Relaxed structures: Nb2AuC

In Nb2AuC, a fraction x of the Au atoms was replaced by Sn. Every composition used one cell of 16 atoms with 4 of these sites, and the atoms and the lattice relaxed.

Nb2AuC (Cmcm), relaxed in r2SCAN:
{"group": "Cmcm", "cell": {"a": 3.167, "b": 5.481, "c": 13.804}, "sites": [["Au", "4c", 0, 0.3329, 0.25], ["C", "4a", 0, 0, 0], ["Nb", "8f", 0, 0.3333, 0.5858]]}

Nb2AuC (Cmcm), relaxed in PBEsol:
{"group": "Cmcm", "cell": {"a": 3.134, "b": 5.424, "c": 13.764}, "sites": [["Au", "4c", 0, 0.333, 0.25], ["C", "4a", 0, 0, 0], ["Nb", "8f", 0, 0.3334, 0.5859]]}

Nb2AuC (Cmcm), relaxed in HSE06:
{"group": "Cmcm", "cell": {"a": 3.144, "b": 5.442, "c": 13.844}, "sites": [["Au", "4c", 0, 0.333, 0.25], ["C", "4a", 0, 0, 0], ["Nb", "8f", 0, 0.3334, 0.5848]]}

Nb8SnAu3C4 (Imm2), relaxed in PBEsol:
{"group": "Imm2", "cell": {"a": 3.144, "b": 27.819, "c": 5.432}, "sites": [["Au", "2a", 0, 0, 0.3376], ["Au", "4d", 0, 0.2501, 0.6671], ["C", "4d", 0, 0.1263, 0.9988], ["C", "4d", 0, 0.3728, 0.0008], ["Nb", "4d", 0, 0.0846, 0.6641], ["Nb", "4d", 0, 0.1691, 0.3322], ["Nb", "4d", 0, 0.3305, 0.3345], ["Nb", "4d", 0, 0.416, 0.6697], ["Sn", "2b", 0, 0.5, 0.3279]]}

Nb8SnAu3C4 (Imm2), relaxed in HSE06:
{"group": "Imm2", "cell": {"a": 3.149, "b": 28.01, "c": 5.441}, "sites": [["Au", "2a", 0, 0, 0.3387], ["Au", "4d", 0, 0.2502, 0.6672], ["C", "4d", 0, 0.1263, 0.9983], ["C", "4d", 0, 0.3728, 0.0009], ["Nb", "4d", 0, 0.0848, 0.6642], ["Nb", "4d", 0, 0.1684, 0.332], ["Nb", "4d", 0, 0.331, 0.3342], ["Nb", "4d", 0, 0.4156, 0.6693], ["Sn", "2b", 0, 0.5, 0.329]]}

Nb4SnAuC2 (C2/m), relaxed in PBEsol:
{"group": "C2/m", "cell": {"a": 28.57, "b": 3.159, "c": 5.447, "beta": 100.76}, "sites": [["Au", "4i", 0.1251, 0, 0.4642], ["C", "2a", 0, 0, 0], ["C", "2d", 0, 0.5, 0.5], ["C", "4i", 0.249, 0, 0.2479], ["Nb", "4i", 0.0415, 0, 0.7059], ["Nb", "4i", 0.0422, 0.5, 0.21], ["Nb", "4i", 0.208, 0.5, 0.3805], ["Nb", "4i", 0.2083, 0, 0.8724], ["Sn", "4i", 0.1251, 0.5, 0.9532]]}

Nb4SnAuC2 (C2/m), relaxed in HSE06:
{"group": "C2/m", "cell": {"a": 28.725, "b": 3.164, "c": 5.458, "beta": 100.71}, "sites": [["Au", "4i", 0.1252, 0, 0.4657], ["C", "2a", 0, 0, 0], ["C", "2d", 0, 0.5, 0.5], ["C", "4i", 0.2491, 0, 0.2475], ["Nb", "4i", 0.0411, 0, 0.7058], ["Nb", "4i", 0.0418, 0.5, 0.2098], ["Nb", "4i", 0.2085, 0, 0.8734], ["Nb", "4i", 0.2086, 0.5, 0.3812], ["Sn", "4i", 0.1251, 0.5, 0.9545]]}

Nb8Sn3AuC4 (Imm2), relaxed in PBEsol:
{"group": "Imm2", "cell": {"a": 3.193, "b": 27.84, "c": 5.514}, "sites": [["Au", "2a", 0, 0, 0.34], ["C", "4d", 0, 0.1238, 0.9994], ["C", "4d", 0, 0.3754, 0.0006], ["Nb", "4d", 0, 0.0834, 0.6651], ["Nb", "4d", 0, 0.1664, 0.3319], ["Nb", "4d", 0, 0.3333, 0.3348], ["Nb", "4d", 0, 0.4171, 0.6692], ["Sn", "2b", 0, 0.5, 0.3243], ["Sn", "4d", 0, 0.2499, 0.6668]]}

Nb8Sn3AuC4 (Imm2), relaxed in HSE06:
{"group": "Imm2", "cell": {"a": 3.203, "b": 27.864, "c": 5.537}, "sites": [["Au", "2a", 0, 0, 0.3415], ["C", "4d", 0, 0.124, 0.9987], ["C", "4d", 0, 0.3753, 0.001], ["Nb", "4d", 0, 0.0839, 0.6656], ["Nb", "4d", 0, 0.1661, 0.3319], ["Nb", "4d", 0, 0.3333, 0.3345], ["Nb", "4d", 0, 0.4162, 0.6689], ["Sn", "2b", 0, 0.5, 0.325], ["Sn", "4d", 0, 0.2499, 0.6661]]}

Nb2SnC (Cmcm), relaxed in r2SCAN:
{"group": "Cmcm", "cell": {"a": 3.265, "b": 5.651, "c": 13.791}, "sites": [["C", "4a", 0, 0, 0], ["Nb", "8f", 0, 0.3336, 0.5826], ["Sn", "4c", 0, 0.3333, 0.25]]}

Nb2SnC (Cmcm), relaxed in PBEsol:
{"group": "Cmcm", "cell": {"a": 3.231, "b": 5.591, "c": 13.765}, "sites": [["C", "4a", 0, 0, 0], ["Nb", "8f", 0, 0.3336, 0.5829], ["Sn", "4c", 0, 0.3331, 0.25]]}

Nb2SnC (Cmcm), relaxed in HSE06:
{"group": "Cmcm", "cell": {"a": 3.248, "b": 5.62, "c": 13.728}, "sites": [["C", "4a", 0, 0, 0], ["Nb", "8f", 0, 0.3336, 0.5821], ["Sn", "4c", 0, 0.3333, 0.25]]}
